Relaxed surfaces of AlO2H (Pnma)

Miller indices refer to the conventional cell with roughly a = 9.4 Å, b = 2.9 Å, c = 9.0 Å. A slab's termination, or an adsorbate's site, needn't be the most stable one. Unless it was free, the lattice is the bulk crystal's, which may come from another functional.

A (101) slab (16 Al, 16 H and 32 O atoms), relaxed in r2SCAN:
64
Lattice="2.8603 0 0 0 12.9678 0 0 0 27.6877" pbc="T T F"
H 0.006 11.48 7.209
O 0.59 12.104 7.652
H 0.702 7.243 7.855
O 1.258 1.672 8.128
H 0.717 3.819 8.104
O 0.698 8.129 8.229
Al 2.685 0.683 8.258
O 0.678 4.614 8.655
O 2.158 10.251 9.309
Al 2.128 8.426 9.388
H 1.797 2.361 9.577
Al 0.741 11.353 9.583
O 2.236 12.753 9.754
Al 2.106 4.798 9.867
O 2.112 6.616 10.053
O 2.076 2.913 10.361
O 0.695 8.517 10.729
O 0.665 4.815 11.175
H 0.655 9.301 11.289
Al 0.681 6.702 11.406
O 0.766 11.555 11.477
Al 2.175 12.896 11.617
Al 0.683 2.92 11.692
O 0.73 1.094 11.891
O 2.112 6.926 12.573
O 2.119 3.217 12.844
H 2.169 8.735 12.861
O 2.189 9.712 12.898
Al 0.76 10.835 13.262
H 0.672 4.83 13.392
O 2.187 12.139 13.437
H 0.745 1.326 13.84
H 2.123 3.174 13.817
O 0.681 5.329 14.22
H 2.196 12.638 14.265
Al 2.108 6.633 14.395
O 0.749 1.283 14.813
O 0.679 7.756 14.759
H 0.699 8.733 14.796
O 0.756 10.542 15.084
O 2.138 3.406 15.766
Al 2.185 1.58 15.965
Al 0.693 4.571 16.039
O 2.102 5.913 16.18
Al 2.187 10.765 16.25
H 2.213 8.167 16.368
O 2.203 12.653 16.482
O 2.173 8.951 16.927
O 0.792 1.587 17.296
O 0.756 10.852 17.604
Al 0.762 12.669 17.79
O 0.632 4.715 17.902
H 1.07 2.139 18.08
Al 2.127 6.114 18.074
O 0.71 7.217 18.348
Al 0.74 9.042 18.269
O 2.19 12.854 19.002
Al 0.183 3.817 19.399
O 2.17 9.339 19.428
O 1.61 2.828 19.529
H 2.151 0.68 19.553
H 2.166 10.224 19.802
O 2.278 5.363 20.005
H 0.001 5.988 20.448

A (210) slab (40 Al, 40 H and 80 O atoms), relaxed in r2SCAN with the first 64 atoms held:
160
Lattice="8.8836 0 0 0 11.044 0 0 0 27.1642" pbc="T T F"
O 0.008 1.859 11.222
O 8.671 4.593 11.205
O 4.434 7.381 11.222
O 4.655 10.115 11.205
H 5.149 4.921 11.403
H 8.177 10.443 11.403
Al 3.209 0.102 11.829
Al 1.233 5.624 11.829
H 5.904 2.903 11.853
O 6.853 3.058 11.948
H 7.422 8.425 11.853
O 6.473 8.58 11.948
O 6.704 0.359 11.985
Al 3.406 3.109 11.978
O 6.622 5.881 11.985
Al 1.036 8.631 11.978
Al 7.847 1.604 12.739
O 2.262 4.354 12.733
Al 5.478 7.126 12.739
O 2.18 9.876 12.733
O 2.411 1.655 12.77
O 2.031 7.177 12.77
H 1.462 1.811 12.864
Al 7.651 4.612 12.888
H 2.98 7.333 12.864
Al 5.674 10.134 12.888
H 3.735 5.315 13.314
H 0.707 10.837 13.314
O 4.229 0.12 13.513
O 4.45 2.854 13.496
O 0.213 5.642 13.513
O 8.876 8.376 13.496
O 0.008 0.378 13.668
O 8.671 3.111 13.652
O 4.434 5.9 13.668
O 4.655 8.633 13.652
H 5.149 3.439 13.85
H 8.177 8.961 13.85
H 5.904 1.421 14.3
Al 1.233 4.142 14.276
H 7.422 6.943 14.3
Al 3.209 9.664 14.276
Al 3.406 1.627 14.425
O 6.853 1.576 14.394
O 6.622 4.399 14.432
Al 1.036 7.149 14.425
O 6.473 7.098 14.394
O 6.704 9.921 14.432
Al 7.847 0.123 15.186
O 2.411 0.174 15.217
O 2.262 2.873 15.179
Al 5.478 5.645 15.186
O 2.031 5.696 15.217
O 2.18 8.395 15.179
H 1.462 0.329 15.311
Al 7.651 3.13 15.335
H 2.98 5.851 15.311
Al 5.674 8.652 15.335
H 3.735 3.833 15.761
H 0.707 9.355 15.761
O 4.45 1.372 15.943
O 8.876 6.894 15.943
O 0.213 4.161 15.959
O 4.229 9.683 15.959
H 6.718 0.759 6.271
H 6.607 6.281 6.271
O 6.02 0.742 6.931
O 7.306 6.264 6.931
O 6.679 3.478 7.196
O 6.646 9 7.196
Al 7.661 4.73 7.919
Al 5.664 10.252 7.919
Al 5.714 2.268 8.009
Al 7.611 7.79 8.009
H 8.758 2.652 8.112
H 4.568 8.174 8.112
O 4.051 2.969 8.544
O 0.391 8.491 8.544
O 8.781 0.047 8.577
O 4.544 5.569 8.577
O 8.848 3.397 8.719
O 4.477 8.919 8.719
O 4.633 0.525 8.805
O 8.693 6.047 8.805
H 8.53 0.894 8.955
H 4.795 6.416 8.955
H 5.822 4.856 9.249
H 7.503 10.378 9.249
Al 3.35 1.563 9.483
Al 3.485 4.505 9.501
Al 1.092 7.085 9.483
Al 0.957 10.027 9.501
O 6.632 1.937 9.575
O 6.762 4.683 9.565
O 6.693 7.459 9.575
O 6.564 10.205 9.565
O 2.189 0.282 10.138
O 2.252 5.804 10.138
O 2.402 3.103 10.299
Al 7.799 3.146 10.278
H 1.446 3.245 10.324
O 2.04 8.626 10.299
Al 5.527 8.668 10.278
H 2.996 8.767 10.324
Al 5.711 0.591 10.442
Al 7.615 6.113 10.442
H 0.669 1.255 10.841
H 3.773 6.777 10.841
O 4.229 1.592 11.111
O 4.429 4.33 11.082
O 0.212 7.114 11.111
O 0.013 9.852 11.082
O 8.671 1.639 16.053
O 4.454 4.424 16.082
O 4.654 7.161 16.053
O 8.871 9.946 16.082
H 5.111 1.976 16.323
H 8.214 7.498 16.323
Al 1.269 2.64 16.722
Al 3.173 8.162 16.722
H 7.438 5.508 16.84
H 5.887 11.03 16.84
Al 3.357 0.085 16.886
O 6.844 0.128 16.865
Al 1.085 5.608 16.886
O 6.482 5.65 16.865
O 6.631 2.949 17.026
O 6.694 8.471 17.026
O 2.19 1.294 17.589
O 2.122 4.071 17.6
O 2.252 6.816 17.589
O 2.32 9.593 17.6
Al 7.792 1.669 17.681
Al 5.399 4.248 17.663
Al 5.533 7.191 17.681
Al 7.926 9.77 17.663
H 3.062 3.897 17.916
H 1.38 9.419 17.916
H 4.089 2.338 18.21
H 0.353 7.86 18.21
O 0.191 2.707 18.359
O 0.036 5.356 18.445
O 4.251 8.229 18.359
O 4.406 10.878 18.445
O 8.493 0.263 18.62
O 4.339 3.185 18.587
O 4.833 5.785 18.62
O 0.102 8.707 18.587
H 4.316 0.579 19.052
H 0.126 6.101 19.052
Al 1.272 0.964 19.155
Al 1.222 4.023 19.245
Al 3.17 6.486 19.155
Al 3.22 9.545 19.245
O 2.205 5.275 19.968
O 2.237 10.797 19.968
O 1.578 2.489 20.234
O 2.864 8.012 20.234
H 2.276 2.473 20.893
H 2.166 7.995 20.893

A (101) slab (16 Al, 16 H and 32 O atoms), relaxed in r2SCAN:
64
Lattice="2.8603 0 0 0 12.9678 0 0 0 28.8024" pbc="T T F"
O 2.145 3.771 6.792
H 2.145 2.817 6.867
O 2.145 6.025 7.13
Al 0.715 4.855 7.409
H 2.145 6.877 7.582
H 0.715 9.042 8.209
O 0.715 8.246 8.752
O 0.715 4.586 9.137
O 2.145 10.334 9.809
Al 2.145 8.485 9.991
Al 2.145 4.772 10.301
Al 0.715 11.496 10.278
O 2.145 12.736 10.328
H 2.145 1.996 10.382
O 2.145 6.649 10.556
O 2.145 2.817 10.905
O 0.715 8.554 11.293
O 0.715 4.776 11.63
Al 0.715 6.661 11.912
H 0.715 9.323 11.879
O 0.715 11.539 12.119
Al 0.715 2.915 12.228
Al 2.145 12.907 12.192
O 0.715 1.094 12.492
O 2.145 6.879 13.079
O 2.145 3.25 13.382
H 2.145 8.75 13.468
O 2.145 9.721 13.533
H 0.715 4.784 13.946
Al 0.715 10.859 13.898
O 2.145 12.15 14.047
H 0.715 1.319 14.448
H 2.145 3.174 14.354
O 0.715 5.31 14.755
Al 2.145 6.602 14.904
H 2.145 12.677 14.856
O 0.715 7.739 15.269
H 0.715 8.711 15.335
O 0.715 1.243 15.42
O 0.715 10.582 15.723
O 2.145 3.399 16.311
Al 2.145 1.578 16.574
Al 0.715 4.553 16.611
O 2.145 5.922 16.684
H 2.145 8.137 16.923
Al 2.145 10.8 16.89
O 2.145 12.684 17.173
O 2.145 8.907 17.509
O 0.715 1.676 17.897
O 0.715 10.811 18.246
H 0.715 2.498 18.42
O 0.715 4.725 18.475
Al 2.145 5.965 18.524
Al 0.715 12.689 18.502
Al 0.715 8.976 18.811
O 0.715 7.127 18.994
O 2.145 12.875 19.665
O 2.145 9.215 20.051
H 2.145 8.419 20.593
H 0.715 10.584 21.22
Al 2.145 12.606 21.393
O 0.715 11.436 21.673
H 0.715 1.676 21.936
O 0.715 0.722 22.01

A (013) slab (40 Al, 40 H and 80 O atoms), relaxed in r2SCAN:
160
Lattice="9.4469 0 0 0 12.3512 0 0 0 24.1493" pbc="T T F"
O 5.275 5.1 7.057
O 8.896 11.275 7.057
H 5.351 2.317 7.528
H 8.819 8.492 7.528
Al 0.306 0.314 7.62
O 1.035 1.978 7.608
O 6.287 2.523 7.588
Al 4.417 6.489 7.62
O 3.689 8.153 7.608
O 7.883 8.698 7.588
H 6.669 0.746 7.667
O 2.652 6.024 7.689
H 7.502 6.922 7.667
O 2.072 12.2 7.689
H 3.937 3.792 7.813
Al 6.655 4.266 7.841
H 0.787 9.968 7.813
Al 7.515 10.441 7.841
H 2.315 5.152 7.927
H 2.408 11.327 7.927
O 7.554 6.049 8.116
O 6.617 12.225 8.116
O 8.42 3.813 8.235
O 5.751 9.989 8.235
Al 2.664 1.512 8.331
Al 2.059 7.687 8.331
O 3.317 3.287 8.374
O 1.406 9.462 8.374
Al 9.173 5.341 8.837
Al 4.997 11.516 8.837
O 4.204 0.794 8.94
O 0.52 6.969 8.94
O 8.931 0.859 9.128
O 5.239 7.035 9.128
Al 0.087 2.635 9.158
Al 4.636 8.811 9.158
H 6.61 2.225 9.26
H 7.56 8.4 9.26
O 1.044 4.288 9.562
O 6.125 4.525 9.603
O 3.679 10.463 9.562
O 8.045 10.7 9.603
Al 7.485 0.067 9.881
Al 6.685 6.243 9.881
O 1.935 1.991 9.958
H 5.407 4.014 10.021
O 2.788 8.167 9.958
H 8.763 10.189 10.021
O 6.614 1.745 10.129
Al 2.776 3.708 10.143
H 4.041 5.956 10.115
O 7.556 7.921 10.129
Al 1.948 9.884 10.143
H 0.683 12.132 10.115
O 8.401 5.615 10.477
O 5.769 11.79 10.477
O 3.372 5.407 10.555
O 1.351 11.583 10.555
Al 4.846 1.176 10.715
Al 9.324 7.351 10.715
H 2.018 1.469 10.77
H 2.706 7.644 10.77
O 4.234 2.902 10.973
O 8.932 2.882 11.008
O 0.49 9.078 10.973
O 5.238 9.057 11.008
Al 0.139 4.537 11.444
Al 4.584 10.713 11.444
O 8.056 0.326 11.641
H 6.821 4.464 11.586
O 6.114 6.501 11.641
H 7.349 10.639 11.586
O 3.693 0.088 11.72
O 1.031 6.264 11.72
Al 7.494 2.105 11.835
Al 6.677 8.281 11.835
O 1.927 3.962 11.911
O 2.796 10.138 11.911
H 5.34 6.06 12.037
H 8.83 12.236 12.037
H 0.617 1.675 12.113
H 4.107 7.85 12.113
O 6.651 3.772 12.238
O 7.52 9.948 12.238
Al 2.77 5.63 12.314
Al 1.953 11.805 12.314
O 5.754 1.471 12.429
O 8.416 7.647 12.429
O 1.391 1.234 12.509
O 3.333 7.409 12.509
H 2.098 3.271 12.564
H 2.626 9.447 12.564
Al 4.863 3.198 12.705
Al 9.308 9.373 12.705
O 4.209 4.853 13.141
O 0.515 11.029 13.141
O 8.957 4.832 13.176
O 5.213 11.008 13.176
H 7.429 0.091 13.379
Al 4.601 0.384 13.434
H 6.741 6.266 13.379
Al 0.123 6.559 13.434
O 8.096 2.328 13.594
O 6.075 8.504 13.594
O 3.678 2.12 13.672
O 1.046 8.296 13.672
H 8.764 1.779 14.034
Al 7.499 4.027 14.006
O 1.891 5.99 14.02
H 5.406 7.954 14.034
Al 6.671 10.202 14.006
O 2.833 12.165 14.02
H 0.684 3.721 14.128
H 4.04 9.897 14.128
O 6.658 5.744 14.191
O 7.512 11.919 14.191
Al 1.962 1.492 14.268
Al 2.762 7.668 14.268
O 1.402 3.21 14.547
O 3.322 9.386 14.547
O 5.768 3.447 14.587
O 8.403 9.623 14.587
H 1.886 5.51 14.889
H 2.837 11.686 14.889
O 0.516 0.7 15.022
Al 4.811 5.1 14.992
O 4.208 6.876 15.022
Al 9.36 11.275 14.992
O 5.243 0.766 15.209
O 8.927 6.941 15.209
Al 4.45 2.394 15.313
Al 0.274 8.57 15.313
Al 6.783 0.048 15.819
O 8.041 4.448 15.775
Al 7.388 6.223 15.819
O 6.13 10.624 15.775
O 3.696 3.922 15.914
O 1.027 10.097 15.914
O 2.83 1.686 16.033
O 1.893 7.861 16.033
H 7.038 2.583 16.222
H 7.132 8.759 16.222
Al 1.932 3.469 16.308
H 8.66 3.943 16.336
Al 2.792 9.645 16.308
H 5.51 10.118 16.336
H 2.778 0.813 16.483
Al 9.141 1.246 16.53
O 7.375 1.711 16.46
O 5.758 5.757 16.542
H 1.945 6.989 16.483
Al 5.03 7.421 16.53
O 6.795 7.886 16.46
O 8.412 11.933 16.542
O 1.564 5.212 16.561
H 0.628 5.418 16.621
O 3.159 11.388 16.561
H 4.096 11.594 16.621
O 0.551 2.635 17.093
O 4.172 8.811 17.093

A (100) slab (16 Al, 16 H and 32 O atoms), relaxed in r2SCAN:
64
Lattice="2.8603 0 0 0 8.8836 0 0 0 33.588" pbc="T T F"
O 2.145 2.245 6.976
H 2.145 1.279 7.059
Al 0.715 3.106 7.832
O 2.145 4.313 8.021
H 2.145 5.092 8.604
O 2.145 8.692 8.765
O 0.715 2.25 9.388
Al 0.715 7.762 9.57
Al 2.145 1.199 9.987
O 2.145 6.605 10.031
H 0.715 3.702 10.379
O 0.715 0.197 10.886
O 0.715 4.45 11.012
Al 2.145 5.501 11.535
O 2.145 2.046 11.755
H 2.145 2.999 11.916
H 0.715 7.467 12.185
O 0.715 6.516 12.371
Al 0.715 1.061 12.618
O 2.145 0.045 13.19
O 2.145 4.71 13.359
H 2.145 8.162 13.806
O 0.715 2.248 14.021
Al 0.715 5.732 14.225
Al 2.145 3.288 14.611
O 2.145 6.774 14.849
H 0.715 0.793 15.119
O 0.715 4.31 15.475
O 0.715 0.079 15.788
Al 2.145 7.917 16.329
O 2.145 2.483 16.435
H 2.145 1.534 16.618
H 0.715 5.976 16.969
O 0.715 6.925 17.153
Al 0.715 3.475 17.259
O 2.145 4.521 17.8
O 2.145 8.752 18.113
H 2.145 5.235 18.469
O 0.715 2.332 18.739
Al 0.715 7.73 18.977
Al 2.145 1.29 19.363
O 2.145 6.69 19.567
H 0.715 3.72 19.782
O 0.715 0.268 20.229
O 0.715 4.486 20.398
Al 2.145 5.503 20.97
O 2.145 2.074 21.217
H 2.145 3.026 21.403
H 0.715 7.441 21.672
O 0.715 6.488 21.833
Al 0.715 1.059 22.053
O 2.145 0.008 22.576
O 2.145 4.639 22.702
H 2.145 8.144 23.209
O 0.715 2.163 23.557
Al 0.715 5.641 23.601
Al 2.145 3.32 24.018
O 2.145 6.692 24.2
O 0.715 4.25 24.823
H 0.715 0.65 24.984
O 0.715 8.754 25.567
Al 2.145 7.548 25.756
H 0.715 5.721 26.529
O 0.715 6.687 26.612

A (211) slab (40 Al, 40 H and 80 O atoms), relaxed in r2SCAN:
160
Lattice="9.3327 0 0 1.7533 10.904 0 0 0 25.9123" pbc="T T F"
H 7.997 0.477 6.098
H 5.869 0.186 6.763
O 7.61 0.179 6.919
H 5.173 5.021 6.875
O 4.909 0.154 6.984
O 8.145 6.942 7.112
O 5.636 8.169 7.091
O 6.064 5.219 7.193
O 5.588 2.701 7.367
H 4.26 7.982 7.629
Al 5.738 9.754 7.703
Al 6.568 6.812 7.817
Al 4.319 1.695 7.909
O 2.672 2.547 7.961
O 10.555 8.498 7.98
O 3.443 5.053 8.051
Al 9.482 7.093 8.127
H 3.46 6.01 8.178
H 2.584 8.244 8.176
Al 10.101 10.162 8.185
O 2.837 0.051 8.319
Al 6.478 3.848 8.325
O 3.576 7.964 8.395
Al 1.601 1.31 8.725
H 7.14 1.658 8.675
Al 2.043 4.194 8.675
O 10.234 5.615 8.913
O 0.221 0.187 9.065
O 0.62 2.915 9.191
H 8.971 2.96 9.181
H 4.44 4.342 9.164
O 7.24 2.357 9.338
O 7.526 4.922 9.386
O 8.751 10.017 9.385
O 6.011 9.347 9.498
H 8.109 10.73 9.536
O 4.745 1.214 9.643
O 5.707 6.759 9.556
O 8.621 7.425 9.642
O 5.214 3.994 9.706
H 6.788 8.836 9.773
Al 4.445 7.99 10.024
H 2.468 6.477 10.223
Al 3.466 0.036 10.279
Al 8.875 5.7 10.33
O 2.532 3.947 10.441
O 2.049 1.258 10.5
Al 5.831 2.343 10.625
Al 6.167 5.329 10.707
Al 9.159 8.719 10.699
O 3.807 9.635 10.702
O 3.113 6.951 10.761
H 3.282 4.363 10.89
Al 2.41 10.841 10.91
Al 1.167 2.933 11.096
H 8.255 1.881 11.404
O 9.437 4.349 11.49
O 10.356 9.782 11.497
H 7.093 0.234 11.6
O 9.177 1.627 11.556
O 6.442 0.933 11.748
O 6.674 3.597 11.748
O 9.777 7.179 11.683
H 3.572 2.413 11.778
O 7.551 6.008 11.767
O 7.738 8.729 11.813
O 5.067 7.918 11.933
O 4.506 2.445 12.02
H 5.99 7.646 12.019
H 7.08 9.442 11.963
O 5.745 10.633 12.006
O 4.825 5.272 12.053
H 1.307 7.212 12.112
H 1.687 5.107 12.534
Al 3.72 6.643 12.463
Al 4.308 9.577 12.603
O 1.774 2.601 12.816
Al 8.061 4.344 12.752
O 2.92 10.823 12.799
Al 8.337 7.314 12.912
Al 5.069 0.897 13
O 2.298 5.61 13.097
O 2.906 8.292 13.114
Al 5.345 3.867 13.16
Al 10.851 9.538 13.309
Al 0.353 1.568 13.45
H 2.386 3.104 13.378
H 2.766 0.999 13.8
H 7.416 0.565 13.893
O 8.581 2.939 13.859
O 8.9 5.766 13.892
O 9.414 8.482 13.907
H 8.079 9.673 13.949
O 8.339 0.293 13.98
O 5.854 2.203 14.145
H 9.833 5.798 14.135
O 7.421 10.386 14.099
O 3.629 1.032 14.229
O 6.731 4.614 14.164
O 6.963 7.279 14.164
H 6.312 7.977 14.312
O 3.968 3.862 14.422
O 4.228 6.584 14.356
O 4.803 9.334 14.415
H 5.15 6.33 14.508
Al 2.906 5.278 14.817
H 0.79 3.848 15.022
Al 3.416 8.274 15.002
O 0.96 1.26 15.151
Al 7.238 2.882 15.205
O 2.019 9.48 15.21
Al 6 10.396 15.214
Al 7.575 5.868 15.288
O 2.024 6.953 15.412
O 1.541 4.264 15.471
Al 4.531 2.511 15.582
Al 9.94 8.176 15.633
H 1.605 1.734 15.689
Al 8.961 0.221 15.889
H 8.371 10.279 16.139
O 8.191 4.218 16.206
O 4.784 0.787 16.271
O 8.661 6.997 16.269
O 7.699 1.452 16.357
H 7.05 8.385 16.377
O 9.148 9.769 16.414
O 5.879 3.289 16.526
O 6.408 9.098 16.527
O 6.166 5.854 16.574
H 8.966 3.869 16.748
O 3.453 5.296 16.721
H 4.434 5.251 16.731
O 3.852 8.024 16.847
O 3.171 2.596 16.999
Al 2.029 4.017 17.237
H 6.266 6.553 17.237
Al 2.472 6.902 17.187
O 0.497 0.247 17.517
Al 6.928 4.363 17.587
O 10.568 8.16 17.593
H 0.613 2.201 17.735
Al 5.058 8.954 17.728
H 3.242 10.871 17.736
Al 3.923 1.118 17.786
O 0.63 3.159 17.861
O 4.603 10.617 17.933
O 1.401 5.664 17.951
Al 9.086 6.516 18.004
Al 6.837 1.399 18.095
Al 9.421 9.361 18.21
H 9.146 0.229 18.283
O 7.818 5.51 18.545
O 7.342 2.992 18.719
O 7.769 0.043 18.821
O 5.261 1.269 18.8
O 8.496 8.058 18.929
H 8.233 3.19 19.037
O 5.795 8.032 18.993
H 7.537 8.025 19.15
H 5.408 7.734 19.814
